Relaxed structures from a DFT study of one H2 molecule in amorphous MgSiO3

They can include metastable forms, forms that only their symmetry keeps from distorting, and reference structures, such as a clean host or a free molecule. Many lattices were held, and may come from another functional. Learned potentials proposed many of the starting structures, and made any amorphous part.

A cell of the film with one added H2 (2 H, 22 Mg, 66 O and 22 Si atoms), relaxed in r2SCAN+rVV10:
112
Lattice="10.7561 0.1257 0.0137 0.1298 10.3832 -0.0015 0.0149 -0.0078 11.4835" pbc="T T T"
Si 7.68 3.858 0.216
O 7.094 5.333 0.239
O 2.854 7.73 0.258
Si 9.735 8.066 0.317
O 1.323 2.407 0.417
O 10.683 6.739 0.371
O 3.751 3.591 0.553
Mg 4.267 9.142 0.578
Mg 5.071 5.139 0.749
O 8.2 7.855 0.674
O 8.389 0.281 0.905
Mg 10.35 4.873 0.947
O 8.984 3.469 1.027
O 4.508 0.695 1.133
O 6.457 3.06 1.076
Si 2.272 3.448 1.222
Mg 6.989 9.334 1.339
O 1.513 4.878 1.395
O 10.531 8.986 1.435
Mg 1.656 6.859 1.682
O 5.485 8.012 1.765
Si 9.686 10.289 1.954
O 10.547 1.04 2.472
O 4.269 5.726 2.515
Si 4.841 0.926 2.686
Si 6.675 3.112 2.723
Mg 9.59 2.701 2.759
O 2.3 2.953 2.786
O 9.783 4.818 2.98
Si 4.763 7.237 2.98
O 5.171 2.55 3.116
O 7.008 4.709 3.109
O 6.238 10.42 3.076
O 3.434 8.24 3.28
O 8.839 9.69 3.332
O 7.813 2.234 3.371
O 3.483 0.558 3.502
Mg 1.419 1.285 3.571
Si 8.443 5.418 3.62
O 1.235 6.495 3.595
O 8.433 7.04 3.648
Mg 3.801 4.061 3.662
Mg 0.93 4.443 3.929
O 5.615 7.091 4.333
Si 3.281 9.51 4.318
Si 8.854 8.436 4.399
Mg 7.394 0.607 4.462
O 10.71 2.757 4.462
O 1.756 9.922 4.618
Si 0.777 7.017 5.035
O 10.354 8.297 4.987
O 2.409 4.1 5.129
O 8.28 4.966 5.212
Mg 6.161 5.497 5.326
O 4.878 4.144 5.389
O 4.343 9.439 5.513
O 10.755 5.769 5.609
O 7.86 8.936 5.587
Mg 5.906 8.353 5.83
O 8.685 1.649 5.897
Si 10.193 2.315 5.947
O 6.316 0.979 6.107
O 1.798 7.567 6.14
Si 3.531 3.856 6.276
Si 9.484 5.109 6.36
Mg 0.997 9.568 6.391
O 0.48 1.184 6.58
Mg 4.511 0.525 6.837
O 6.366 6.719 6.796
O 3.524 2.326 6.879
O 9.976 3.666 6.867
Si 7.474 1.55 7.076
O 3.283 4.879 7.522
O 8.848 6.038 7.474
O 7.016 3.009 7.656
Mg 8.367 9.181 7.744
O 10.336 9.26 7.745
O 2.79 10.181 7.674
Mg 1.906 1.641 7.758
Mg 2.365 6.593 7.752
Si 7.346 6.458 8.027
O 5.623 9.742 8.184
O 8.046 0.649 8.267
O 0.708 7.065 8.778
O 6.773 5.244 8.914
O 7.582 7.746 8.934
Si 6.576 3.651 9.076
O 3.415 7.86 9.064
Si 0.189 8.564 9.099
Si 2.932 9.46 9.107
Mg 3.307 3.973 9.293
O 1.828 2.668 9.354
O 5.113 3.352 9.662
O 1.437 9.436 9.708
Si 5.664 10.05 9.758
H 9.11 6.336 9.874
O 2.557 5.619 10.038
H 9.156 5.596 9.967
Mg 0.633 5.771 10.148
O 3.96 10.222 10.132
O 10.258 1.576 10.155
O 7.71 3.186 10.206
O 6.274 0.994 10.282
Mg 8.396 1.103 10.293
O 9.837 8.721 10.306
Si 0.564 2.579 10.424
Si 3.457 6.886 10.465
O 10.696 4.211 10.556
O 4.936 6.397 10.768
Mg 6.819 7.15 10.845
O 5.99 8.967 10.929
Mg 4.975 2.11 11.293

A cell of the film with one added H2 (2 H, 22 Mg, 66 O and 22 Si atoms), relaxed in r2SCAN+rVV10:
112
Lattice="11.0697 0.0498 -0.2402 0.0498 10.888 -0.0206 -0.242 -0.0206 10.9613" pbc="T T T"
O 9.85 8.624 -0.168
Mg 5.997 3.38 -0.108
O 4.43 4.707 0.037
O 6.872 1.644 0.142
O 4.881 10.73 0.188
Si 3.212 3.767 0.415
O 9.723 0.364 0.508
Si 8.931 9.886 0.49
O 1.806 0.02 0.69
Mg 8.646 2.111 0.774
Si 7.288 5.542 0.897
O 3.965 2.564 1.21
Mg 9.957 4.955 1.205
O 2.053 4.418 1.347
Mg 2.37 8.732 1.3
O 7.418 4.017 1.446
O 8.58 6.425 1.351
Mg 3.607 0.661 1.547
O 6.059 6.453 1.481
H 0.726 2.117 1.608
O 0.25 6.285 1.702
Mg 0.233 0.098 1.866
Mg 10.055 7.771 1.882
O 8.743 9.279 1.962
O 2.843 6.847 2.117
H 0.247 2.259 2.176
Mg 7.204 8.059 2.212
Si 1.664 5.733 2.256
O 0.587 8.999 2.381
O 3.404 9.884 2.5
O 8.242 1.469 2.617
O 5.766 0.078 2.801
O 10.129 3.849 2.815
Mg 4.69 6.61 2.942
O 5.461 8.406 2.915
Mg 4.416 2.967 3.242
Si 4.774 9.77 3.344
Si 6.896 1.084 3.412
Mg 8.078 3.414 3.389
O 3.041 1.605 3.558
O 6.205 2.486 3.741
O 0.804 0.13 3.822
O 1.317 5.118 3.751
O 4.616 4.783 3.861
O 8.225 7.855 3.908
Si 0.827 9.328 3.974
Si 0.124 4.061 4.248
O 8.121 5.134 4.247
Si 1.798 1.313 4.51
O 0.891 2.656 4.688
O 6.065 6.64 4.744
Si 7.697 6.583 4.691
O 2.058 8.639 4.734
O 10.654 8.854 4.651
O 7.417 0.322 4.851
O 4.6 9.987 4.926
Mg 8.796 9.495 4.977
O 8.648 2.66 5.324
Si 5.227 5.307 5.282
O 10.599 4.665 5.412
O 3.944 6.087 5.946
O 2.07 0.668 6
Si 8.361 1.243 5.962
Mg 8.65 4.447 6.073
Mg 0.88 7.668 6.062
Mg 3.057 9.665 6.086
O 9.618 0.248 6.193
O 6.119 4.506 6.335
O 8.293 6.673 6.268
Mg 5.861 10.404 6.291
O 7.358 9.122 6.436
O 4.781 1.26 6.953
Mg 0.82 4.233 7.008
O 1.537 6.135 7.025
Mg 0.366 0.33 7.194
O 2.86 3.976 7.243
Si 3.046 5.578 7.186
O 7.37 1.325 7.27
Si 7.566 7.775 7.251
O 1.448 9.128 7.34
Mg 2.983 1.944 7.446
O 4.312 9.024 7.522
O 6.194 7.033 7.747
O 0.931 2.277 7.796
Si 5.935 1.622 8.025
O 8.475 4.423 8.088
Mg 6.507 4.753 8.259
Si 4.787 7.688 8.303
O 3.844 6.321 8.45
O 8.459 8.017 8.555
O 5.799 2.991 8.849
Si 1.089 8.875 8.907
O 5.79 0.278 8.999
O -0.07 4.201 9.007
O -0.015 7.697 8.966
O 2.57 0.579 9.157
O 0.296 10.322 9.218
Si 0.862 2.893 9.302
Si 9.457 4.526 9.345
Si 9.658 7.596 9.516
Mg 3.91 9.908 9.502
O 4.951 8.14 9.835
O 9.56 6.049 9.943
O 2.264 3.345 9.955
Si 1.265 0.409 10.116
O 2.217 8.745 10.052
O 0.311 1.746 10.273
O 6.625 5.357 10.264
Si 6.045 0.215 10.632
O 9.283 3.636 10.682
Mg 4.846 6.416 10.683
O 7.232 9.934 10.773

A cell of the film with one added H2 (2 H, 22 Mg, 66 O and 22 Si atoms), relaxed in r2SCAN+rVV10:
112
Lattice="11.0697 0.0498 -0.2402 0.0498 10.888 -0.0206 -0.242 -0.0206 10.9613" pbc="T T T"
O 9.869 8.638 -0.19
Mg 5.968 3.35 -0.076
O 4.433 4.733 0.049
O 6.885 1.629 0.141
O 4.89 10.712 0.199
Si 3.231 3.767 0.422
O 9.728 0.374 0.527
Si 8.943 9.887 0.492
O 1.803 0.057 0.713
Mg 8.642 2.128 0.792
Si 7.324 5.516 0.899
O 4.037 2.557 1.165
Mg 10.005 4.916 1.209
O 8.63 6.383 1.34
Mg 2.381 8.705 1.307
O 2.105 4.354 1.434
Mg 3.613 0.661 1.549
O 7.423 3.99 1.451
O 6.11 6.443 1.498
O 0.295 6.253 1.67
Mg 10.091 7.745 1.816
Mg 0.234 0.076 1.865
O 8.772 9.249 1.952
O 2.864 6.829 2.136
Mg 7.223 8.055 2.222
Si 1.692 5.707 2.278
O 0.595 8.983 2.38
O 3.406 9.873 2.495
O 8.237 1.453 2.627
O 5.766 0.071 2.803
O 10.149 3.788 2.793
Mg 4.715 6.597 2.944
O 5.469 8.4 2.903
Mg 4.424 2.966 3.219
Si 4.776 9.758 3.339
Si 6.89 1.077 3.422
Mg 8.085 3.402 3.398
O 3.039 1.604 3.513
O 6.2 2.48 3.745
O 0.805 0.136 3.801
O 1.295 5.126 3.77
O 4.618 4.772 3.855
O 8.213 7.858 3.925
Si 0.821 9.328 3.974
Si 0.123 4.034 4.237
O 8.124 5.133 4.245
Si 1.81 1.313 4.489
O 0.913 2.653 4.691
O 6.058 6.628 4.744
Si 7.691 6.578 4.697
O 2.05 8.648 4.742
O 10.648 8.876 4.66
O 7.403 0.318 4.866
O 4.599 9.978 4.92
Mg 8.787 9.495 4.989
O 8.629 2.655 5.329
Si 5.215 5.296 5.281
O 10.581 4.628 5.4
O 3.923 6.08 5.923
O 2.083 0.678 5.982
Si 8.349 1.242 5.974
Mg 8.646 4.443 6.074
Mg 0.862 7.703 6.086
Mg 3.056 9.679 6.082
O 9.61 0.252 6.202
O 6.1 4.499 6.341
O 8.274 6.668 6.279
Mg 5.853 10.404 6.289
O 7.341 9.117 6.438
O 4.774 1.252 6.962
Mg 0.804 4.226 6.998
O 1.51 6.139 7.004
Mg 0.365 0.351 7.184
O 2.839 3.981 7.232
Si 3.02 5.583 7.162
O 7.363 1.327 7.284
Si 7.533 7.769 7.253
O 1.446 9.188 7.337
Mg 2.981 1.953 7.449
O 4.296 9.032 7.527
O 6.159 7.029 7.741
O 0.935 2.269 7.814
Si 5.926 1.613 8.039
O 8.462 4.427 8.083
Mg 6.495 4.735 8.267
Si 4.756 7.688 8.302
O 3.805 6.33 8.427
O 8.397 8.017 8.576
O 5.779 2.98 8.866
O -0.067 7.78 8.881
Si 1.067 8.935 8.898
O 5.785 0.264 9.007
O -0.081 4.198 8.984
O 2.58 0.611 9.19
O 0.289 10.382 9.225
Si 0.864 2.909 9.313
Si 9.453 4.541 9.332
Si 9.643 7.62 9.482
Mg 3.903 9.922 9.505
O 4.92 8.132 9.837
O 9.595 6.072 9.901
O 2.263 3.375 9.964
H 1.946 6.177 10.023
O 2.184 8.786 10.049
Si 1.267 0.449 10.139
O 0.318 1.787 10.318
O 6.644 5.35 10.27
H 1.326 6.032 10.408
Si 6.05 0.202 10.639
O 9.278 3.657 10.672
Mg 4.895 6.424 10.708
O 7.242 9.925 10.779

A cell of the film with one added H2 (2 H, 22 Mg, 66 O and 22 Si atoms), relaxed in r2SCAN+rVV10:
112
Lattice="11.0697 0.0498 -0.2402 0.0498 10.888 -0.0206 -0.242 -0.0206 10.9613" pbc="T T T"
O 9.85 8.617 -0.177
Mg 5.99 3.361 -0.115
O 6.87 1.633 0.125
O 4.436 4.687 0.074
O 4.899 10.692 0.19
Si 3.213 3.738 0.421
O 9.745 0.353 0.542
Si 8.939 9.878 0.493
O 1.868 10.889 0.705
Mg 8.643 2.11 0.765
Si 7.298 5.51 0.89
O 3.965 2.524 1.199
Mg 9.975 4.913 1.217
O 8.595 6.385 1.337
Mg 2.367 8.693 1.308
O 7.412 3.987 1.445
O 2.051 4.373 1.36
O 6.076 6.433 1.477
Mg 3.631 0.621 1.561
O 0.257 6.256 1.688
Mg 0.247 0.056 1.876
Mg 10.053 7.739 1.863
O 8.732 9.25 1.952
O 2.845 6.81 2.121
Mg 7.203 8.027 2.211
Si 1.663 5.696 2.257
O 0.582 8.964 2.394
O 3.398 9.838 2.509
O 8.218 1.442 2.586
O 5.733 0.056 2.784
O 10.14 3.772 2.793
Mg 4.696 6.576 2.936
O 5.467 8.377 2.929
Mg 4.408 2.938 3.236
Si 6.878 1.051 3.382
Mg 8.075 3.376 3.378
Si 4.767 9.735 3.353
O 3.038 1.571 3.557
O 6.194 2.449 3.74
O 1.3 5.087 3.748
O 0.795 0.113 3.813
O 4.614 4.752 3.856
O 8.238 7.808 3.893
Si 0.821 9.306 3.985
Si 0.119 4.012 4.234
O 8.125 5.096 4.238
Si 1.795 1.288 4.512
O 0.897 2.628 4.697
Si 7.7 6.544 4.684
O 6.068 6.603 4.737
O 10.649 8.842 4.667
O 7.424 0.268 4.797
O 2.053 8.635 4.757
O 4.601 9.972 4.931
Mg 8.783 9.455 4.957
O 8.63 2.62 5.31
Si 5.224 5.274 5.277
O 10.585 4.615 5.399
Si 8.333 1.198 5.923
O 3.941 6.05 5.944
O 2.044 0.648 6.007
Mg 8.644 4.405 6.064
Mg 0.874 7.679 6.095
Mg 3.058 9.67 6.102
O 9.588 0.216 6.199
O 6.123 4.474 6.326
O 8.287 6.644 6.264
Mg 5.879 10.413 6.274
O 7.338 9.087 6.403
O 4.702 1.231 6.96
Mg 0.797 4.216 7.012
O 1.527 6.123 7.023
Mg 0.335 0.314 7.205
O 7.259 1.253 7.168
O 2.827 3.951 7.232
Si 3.032 5.551 7.18
Si 7.553 7.753 7.236
O 1.434 9.154 7.36
Mg 2.933 1.924 7.465
O 4.289 8.989 7.532
O 6.187 7.006 7.742
O 0.902 2.243 7.84
Si 5.874 1.598 8.003
O 8.472 4.384 8.078
Mg 6.506 4.73 8.248
Si 4.777 7.655 8.303
O 3.838 6.282 8.448
O 8.445 8.028 8.536
H 8.791 1.46 8.786
O 5.788 2.969 8.829
Si 1.081 8.892 8.927
O 5.77 0.261 8.989
O -0.071 4.196 9.019
O -0.029 7.718 8.952
O 2.587 0.577 9.196
H 9.346 1.241 9.234
Si 0.865 2.895 9.335
Si 9.448 4.519 9.339
O 0.303 10.345 9.259
Si 9.643 7.6 9.496
Mg 3.914 9.882 9.505
O 4.948 8.105 9.835
O 2.284 3.367 9.936
O 9.541 6.053 9.903
O 2.209 8.733 10.066
Si 1.288 0.419 10.158
O 6.624 5.323 10.258
O 0.368 1.773 10.369
Si 6.049 0.202 10.618
O 9.276 3.642 10.683
Mg 4.851 6.387 10.686
O 7.26 9.944 10.741

A cell of the film with one added H2 (2 H, 22 Mg, 66 O and 22 Si atoms), relaxed in r2SCAN+rVV10:
112
Lattice="11.0697 0.0498 -0.2402 0.0498 10.888 -0.0206 -0.242 -0.0206 10.9613" pbc="T T T"
O 9.874 8.673 -0.217
O 4.458 4.745 0.03
O 6.893 1.686 0.089
O 4.918 10.75 0.147
Si 3.238 3.794 0.383
O 9.765 0.407 0.506
Si 8.961 9.931 0.458
O 1.839 0.059 0.685
Mg 8.665 2.164 0.729
Si 7.325 5.564 0.854
O 3.997 2.581 1.157
Mg 10.003 4.966 1.173
O 2.082 4.423 1.332
O 8.624 6.437 1.302
Mg 2.392 8.748 1.268
O 7.438 4.041 1.407
O 6.104 6.486 1.443
Mg 3.652 0.679 1.52
O 0.287 6.309 1.636
Mg 0.27 0.11 1.837
Mg 10.085 7.792 1.815
O 8.764 9.3 1.917
O 2.871 6.866 2.081
Si 1.69 5.752 2.217
Mg 7.229 8.084 2.175
O 0.608 9.018 2.354
O 3.421 9.896 2.469
O 8.243 1.498 2.55
O 5.757 0.113 2.745
O 10.163 3.829 2.752
Mg 4.721 6.632 2.899
O 5.489 8.433 2.886
Mg 4.43 2.994 3.195
Si 6.901 1.109 3.343
Mg 8.097 3.436 3.34
Si 4.79 9.791 3.312
O 3.06 1.627 3.514
O 6.215 2.507 3.7
O 1.318 5.151 3.71
O 0.819 0.168 3.773
O 4.634 4.807 3.818
O 8.249 7.873 3.865
Si 0.845 9.362 3.946
Si 0.14 4.071 4.194
O 8.144 5.158 4.199
Si 1.818 1.345 4.471
Si 7.716 6.604 4.65
O 10.672 8.899 4.627
O 0.922 2.687 4.656
O 6.083 6.659 4.701
O 2.076 8.69 4.717
O 7.442 0.328 4.762
Mg 8.806 9.514 4.924
O 4.624 10.026 4.891
Si 5.242 5.329 5.24
O 8.652 2.681 5.266
O 10.605 4.671 5.359
Si 8.356 1.26 5.882
O 3.957 6.103 5.907
O 2.068 0.705 5.966
Mg 8.665 4.466 6.024
Mg 0.895 7.732 6.054
Mg 3.08 9.725 6.062
O 9.61 0.277 6.155
O 8.302 6.702 6.23
Mg 5.902 10.472 6.232
O 6.142 4.529 6.288
O 7.361 9.15 6.376
O 4.729 1.287 6.923
Mg 0.816 4.267 6.97
O 1.543 6.175 6.981
O 7.287 1.321 7.13
Si 3.048 5.606 7.143
Mg 0.357 0.369 7.165
O 2.847 4.006 7.197
Si 7.568 7.81 7.202
O 1.455 9.209 7.319
Mg 2.957 1.979 7.426
O 4.305 9.046 7.498
O 6.2 7.063 7.704
O 0.924 2.298 7.799
Si 5.902 1.655 7.967
O 8.493 4.442 8.038
Mg 6.526 4.785 8.211
Si 4.791 7.711 8.266
O 3.85 6.341 8.41
O 8.457 8.08 8.506
H 8.797 1.385 8.746
O 5.811 3.024 8.794
O 5.806 0.314 8.95
O -0.013 7.775 8.905
Si 1.1 8.947 8.886
O -0.05 4.25 8.977
O 2.607 0.632 9.155
H 9.354 1.251 9.224
O 0.324 10.399 9.218
Si 0.885 2.95 9.294
Si 9.47 4.574 9.298
Si 9.663 7.654 9.457
Mg 3.931 9.937 9.466
O 4.964 8.16 9.799
O 2.302 3.422 9.902
O 9.566 6.106 9.865
O 2.226 8.787 10.027
Si 1.306 0.474 10.117
O 6.649 5.38 10.222
O 0.382 1.826 10.324
Si 6.072 0.255 10.581
O 9.298 3.694 10.64
Mg 4.879 6.444 10.653
O 7.276 9.991 10.716
Mg 5.771 3.394 10.811

A cell of the film with one added H2 (2 H, 22 Mg, 66 O and 22 Si atoms), relaxed in r2SCAN+rVV10:
112
Lattice="11.0697 0.0498 -0.2402 0.0498 10.888 -0.0206 -0.242 -0.0206 10.9613" pbc="T T T"
O 9.403 3.638 -0.205
Mg 6.138 3.405 -0.09
Mg 4.961 6.382 -0.074
O 9.779 8.647 -0.077
O 4.492 4.535 -0.043
Si 3.111 3.754 0.121
O 7.392 9.913 0.135
O 4.808 10.784 0.156
O 6.835 1.635 0.287
O 1.894 4.783 0.515
O 9.693 0.357 0.637
O 1.827 10.89 0.602
Si 8.922 9.853 0.679
Mg 8.642 2.099 0.883
Si 7.287 5.545 1.033
Mg 10.002 5.032 1.141
O 3.484 2.618 1.21
Mg 2.374 8.757 1.174
Mg 3.524 0.692 1.544
O 8.578 6.427 1.497
O 7.424 4.026 1.585
O 6.04 6.437 1.605
O 2.981 6.82 1.83
Mg 0.268 0.028 1.858
Si 1.784 5.704 1.86
O 0.287 6.298 1.959
O 8.798 9.286 2.178
Mg 7.209 8.052 2.292
O 0.673 8.985 2.323
Mg 10.02 7.707 2.453
O 3.39 9.86 2.462
O 8.172 1.511 2.729
O 10.306 3.785 2.674
O 5.697 0.119 2.838
O 1.89 4.522 3.018
Mg 4.668 6.66 3.009
O 5.483 8.437 3.03
Mg 4.221 3.086 3.224
Mg 8.276 3.414 3.435
Si 4.725 9.795 3.37
Si 6.78 1.169 3.472
O 3.037 1.554 3.591
O 6.048 2.549 3.776
Si 0.522 4.082 3.84
O 0.82 0.08 3.856
O 4.576 4.86 3.933
O 8.311 7.695 3.941
Si 0.908 9.247 3.919
O 10.666 8.652 4.424
O 8.226 5.014 4.512
Si 1.815 1.265 4.558
O 0.963 2.704 4.74
O 2.088 8.487 4.694
Si 7.779 6.495 4.835
O 6.146 6.595 4.828
O 7.299 0.364 4.911
Mg 8.836 9.413 4.943
O 0.36 5.218 4.977
O 4.489 9.981 4.953
Si 5.194 5.344 5.348
O 8.751 2.594 5.356
Mg 0.891 7.192 5.803
O 2.065 0.614 6.04
Si 8.379 1.17 5.96
O 3.943 6.156 6.039
O 9.604 0.115 6.103
H 10.104 4.847 6.143
Mg 2.988 9.495 6.141
Mg 5.829 10.402 6.234
Mg 8.005 4.109 6.295
O 6.044 4.504 6.433
O 8.322 6.731 6.388
Mg 1.005 4.034 6.506
O 7.331 9.134 6.46
H 10.041 4.66 6.873
O 3.004 3.859 7.014
O 4.868 1.167 7.072
Mg 0.348 0.249 7.166
Si 3.084 5.46 7.248
O 1.566 5.966 7.194
O 7.485 1.424 7.317
Si 7.549 7.817 7.334
O 1.327 8.972 7.26
Mg 3.038 1.883 7.53
O 0.828 2.31 7.646
O 4.226 8.906 7.616
O 6.189 7.035 7.827
Si 6.04 1.569 8.116
O 8.267 4.431 8.233
Mg 6.311 4.856 8.434
Si 4.751 7.591 8.403
O 3.954 6.11 8.527
O 8.387 8.06 8.673
O 10.849 4.216 8.846
Si 1.013 8.807 8.845
O 5.84 2.954 8.905
O 6.018 0.232 9.095
O 2.551 0.519 9.079
O -0.099 7.665 9.073
O 0.277 10.309 9.137
Si 0.782 2.916 9.153
Si 9.335 4.506 9.422
Mg 3.858 9.842 9.516
O 2.322 3.255 9.6
Si 9.583 7.601 9.636
O 4.856 8.044 9.941
Si 1.244 0.399 10.044
O 2.164 8.721 9.985
O 9.484 6.034 10.06
O 0.336 1.759 10.187
O 6.614 5.368 10.406
Si 6.038 0.2 10.745

A cell of the film (22 Mg, 66 O and 22 Si atoms), relaxed in r2SCAN+rVV10:
110
Lattice="11.0697 0.0498 -0.2402 0.0498 10.888 -0.0206 -0.242 -0.0206 10.9613" pbc="T T T"
O 9.855 8.634 -0.178
Mg 5.981 3.367 -0.094
O 4.43 4.722 0.045
O 6.878 1.64 0.143
O 4.885 10.721 0.201
Si 3.219 3.765 0.41
O 9.727 0.374 0.527
Si 8.936 9.891 0.495
O 1.799 0.053 0.715
Mg 8.641 2.128 0.79
Si 7.31 5.523 0.9
O 3.998 2.56 1.183
Mg 9.991 4.927 1.198
O 8.611 6.395 1.347
Mg 2.377 8.712 1.307
O 2.067 4.386 1.368
O 7.421 3.998 1.451
O 6.09 6.444 1.492
Mg 3.607 0.662 1.555
O 0.274 6.272 1.671
Mg 10.071 7.754 1.841
Mg 0.23 0.075 1.869
O 8.757 9.262 1.959
O 2.856 6.831 2.117
Mg 7.211 8.056 2.219
Si 1.676 5.716 2.252
O 0.589 8.986 2.386
O 3.401 9.875 2.501
O 8.233 1.454 2.624
O 5.76 0.072 2.807
O 10.148 3.791 2.783
Mg 4.703 6.598 2.941
O 5.461 8.4 2.909
Mg 4.418 2.966 3.227
Si 4.77 9.76 3.344
Si 6.887 1.078 3.421
Mg 8.084 3.402 3.393
O 3.04 1.6 3.532
O 6.199 2.482 3.745
O 1.305 5.114 3.743
O 0.802 0.135 3.806
O 4.61 4.776 3.859
O 8.217 7.854 3.917
Si 0.821 9.328 3.978
Si 0.126 4.034 4.224
O 8.126 5.131 4.241
Si 1.807 1.31 4.499
O 0.91 2.652 4.692
O 6.06 6.627 4.74
Si 7.693 6.575 4.691
O 2.05 8.646 4.745
O 10.649 8.871 4.664
O 7.404 0.318 4.863
O 4.596 9.978 4.925
Mg 8.786 9.493 4.984
O 8.635 2.654 5.327
Si 5.215 5.3 5.282
O 10.591 4.638 5.387
O 3.931 6.087 5.936
O 2.074 0.669 5.991
Si 8.351 1.241 5.972
Mg 8.657 4.443 6.068
Mg 0.87 7.69 6.083
Mg 3.056 9.671 6.091
O 9.61 0.249 6.204
O 6.103 4.501 6.338
O 8.28 6.666 6.272
Mg 5.856 10.404 6.288
O 7.344 9.115 6.433
O 4.773 1.252 6.96
Mg 0.812 4.223 6.988
O 1.519 6.134 7.011
Mg 0.363 0.336 7.195
O 2.847 3.978 7.23
Si 3.029 5.58 7.174
O 7.362 1.325 7.28
Si 7.55 7.769 7.251
O 1.445 9.16 7.354
Mg 2.978 1.948 7.452
O 4.302 9.025 7.53
O 0.927 2.271 7.808
O 6.179 7.029 7.75
Si 5.925 1.615 8.034
O 8.467 4.421 8.078
Mg 6.5 4.741 8.26
Si 4.77 7.685 8.305
O 3.82 6.325 8.44
O 8.442 8.025 8.554
O 5.783 2.985 8.857
O -0.026 7.727 8.947
Si 1.082 8.905 8.921
O 5.782 0.271 9.008
O -0.075 4.209 8.994
O 2.573 0.595 9.183
O 0.294 10.351 9.24
Si 0.861 2.909 9.308
Si 9.451 4.534 9.333
Si 9.652 7.608 9.502
Mg 3.907 9.914 9.51
O 4.937 8.134 9.839
O 2.269 3.368 9.944
O 9.562 6.06 9.918
Si 1.263 0.44 10.139
O 2.203 8.76 10.07
O 0.317 1.78 10.308
O 6.635 5.347 10.269
Si 6.045 0.211 10.64
O 9.274 3.645 10.669
Mg 4.872 6.418 10.699
O 7.237 9.935 10.778
